Relaxed structures: KNbO3/YSc0.5In0.5O3 on Ba0.5Sr0.5TiO3(001)

Each layer is strained to the substrate's lattice, and an alloy is one ordered cell. In a superlattice, the layers' middles were held while the interfaces relaxed.

Bulk YSc0.5In0.5O3, strained in its (001) plane, started from a⁻a⁻c⁺ tilts (YSc0.5In0.5O3), relaxed in r2SCAN:
{"group": "P2_1/c", "cell": {"a": 5.586, "b": 5.586, "c": 9.794, "beta": 124.64}, "sites": [["In", "2a", 0, 0, 0], ["O", "4e", 0.1291, 0.6904, 0.9313], ["O", "4e", 0.2353, 0.1982, 0.9254], ["O", "4e", 0.3907, 0.5616, 0.755], ["Sc", "2d", 0.5, 0, 0.5], ["Y", "4e", 0.2287, 0.5569, 0.2477]]}

Bulk YSc0.5In0.5O3, strained in its (001) plane, started from a⁻a⁻c⁻ tilts (YSc0.5In0.5O3), relaxed in r2SCAN:
{"group": "C2/m", "cell": {"a": 9.92, "b": 5.586, "c": 5.586, "beta": 123.77}, "sites": [["In", "2a", 0, 0, 0], ["O", "4i", 0.2433, 0.5, 0.8839], ["O", "8j", 0.0815, 0.2522, 0.3352], ["Sc", "2d", 0, 0.5, 0.5], ["Y", "4i", 0.2499, 0.5, 0.2851]]}

A superlattice of the two layers (6 In, 11 K, 11 Nb, 72 O, 7 Sc and 13 Y atoms), relaxed in r2SCAN:
120
Lattice="5.586 0 0 0 5.586 0 0.0612 0 48.2659" pbc="T T T"
Nb 5.471 0.003 0.006
O 3.88 0.999 0.043
O 4.588 3.857 0.045
O 0.117 0.008 1.923
K 0.012 2.731 2.061
O 2.706 2.802 2.061
K 2.772 5.521 2.062
O 4.207 1.403 3.982
Nb 2.791 2.695 3.958
O 1.391 4.205 4.047
O 4.19 4.216 3.981
O 1.385 1.395 4.051
Nb 0.008 5.495 4.063
O 2.806 2.797 6.047
K 5.585 2.768 6.032
K 2.795 5.564 6.032
O 5.569 5.583 6.012
Nb 5.586 0 8.028
O 1.396 1.397 8.027
O 4.189 1.396 8.029
Nb 2.793 2.793 8.028
O 1.397 4.19 8.027
O 4.19 4.189 8.029
K 2.793 0 10.035
O 5.587 0 10.035
O 2.792 2.793 10.035
K 5.586 2.793 10.035
Nb 5.586 0 12.042
O 1.396 1.397 12.043
O 4.189 1.396 12.042
Nb 2.793 2.793 12.042
O 1.397 4.19 12.043
O 4.19 4.189 12.042
K 2.793 0 14.049
O 5.585 0 14.049
O 2.794 2.793 14.049
K 5.586 2.793 14.049
O 1.405 1.364 16.024
O 1.372 4.154 16.014
Nb 5.595 0.077 16.055
O 4.18 1.373 16.093
Nb 2.785 2.875 16.053
O 4.183 4.167 16.081
K 2.777 0.042 18.015
K 5.588 2.808 18.005
O 2.669 2.815 18.065
O 0.102 5.567 18.061
O 4.083 1.288 19.866
O 4.358 4.06 19.895
Nb 5.529 0.128 20.081
Nb 2.843 2.952 20.081
O 1.353 1.449 20.274
O 1.622 4.41 20.396
O 3.144 2.607 21.931
O 5.044 5.584 21.964
Y 2.739 0.358 22.145
K 0.06 2.975 22.122
O 1.394 1.533 23.592
O 1.991 4.567 23.632
Sc 2.822 2.794 24.138
In 0.157 5.518 24.133
O 4.037 1.147 24.576
O 4.551 3.884 24.673
Y 2.986 5.285 26.013
Y 5.517 2.456 26.104
O 2.085 3.134 26.062
O 0.837 0.331 26.186
O 3.962 1.087 27.484
O 4.557 3.903 27.516
In 2.833 2.797 28.117
Sc 0.042 5.578 28.118
O 1.109 1.673 28.726
O 1.691 4.486 28.722
Y 2.703 0.313 30.122
Y 0.142 3.114 30.143
O 4.845 5.245 30.093
O 3.582 2.441 30.173
O 1.754 4.479 31.549
O 1.127 1.73 31.596
In 5.61 0 32.15
Sc 2.817 2.793 32.15
O 4.506 3.856 32.704
O 3.879 1.107 32.751
Y 5.508 2.475 34.146
O 2.063 3.137 34.124
O 0.786 0.344 34.205
Y 2.927 5.268 34.183
O 3.93 1.063 35.625
O 4.556 3.9 35.578
Sc 5.619 0 36.179
In 2.826 2.793 36.179
O 1.722 4.523 36.733
O 1.096 1.686 36.78
Y 2.725 0.318 38.175
O 3.588 2.449 38.234
Y 0.144 3.111 38.212
O 4.866 5.242 38.153
O 1.767 4.482 39.602
O 1.147 1.734 39.65
In 5.629 0.008 40.203
Sc 2.83 2.801 40.2
O 3.905 1.126 40.811
O 4.508 3.879 40.777
Y 5.507 2.482 42.203
O 2.066 3.153 42.168
Y 2.958 5.278 42.237
O 0.819 0.361 42.251
O 3.958 1.076 43.67
O 4.583 3.902 43.658
Sc 0.079 0.01 44.214
In 2.808 2.798 44.194
O 1.103 1.696 44.846
O 1.757 4.547 44.789
O 3.504 2.516 46.219
O 4.981 5.325 46.199
Y 2.749 0.33 46.256
Y 0.095 3.109 46.268
O 1.165 1.533 47.737
O 1.633 4.426 47.701
Sc 2.894 2.838 48.212
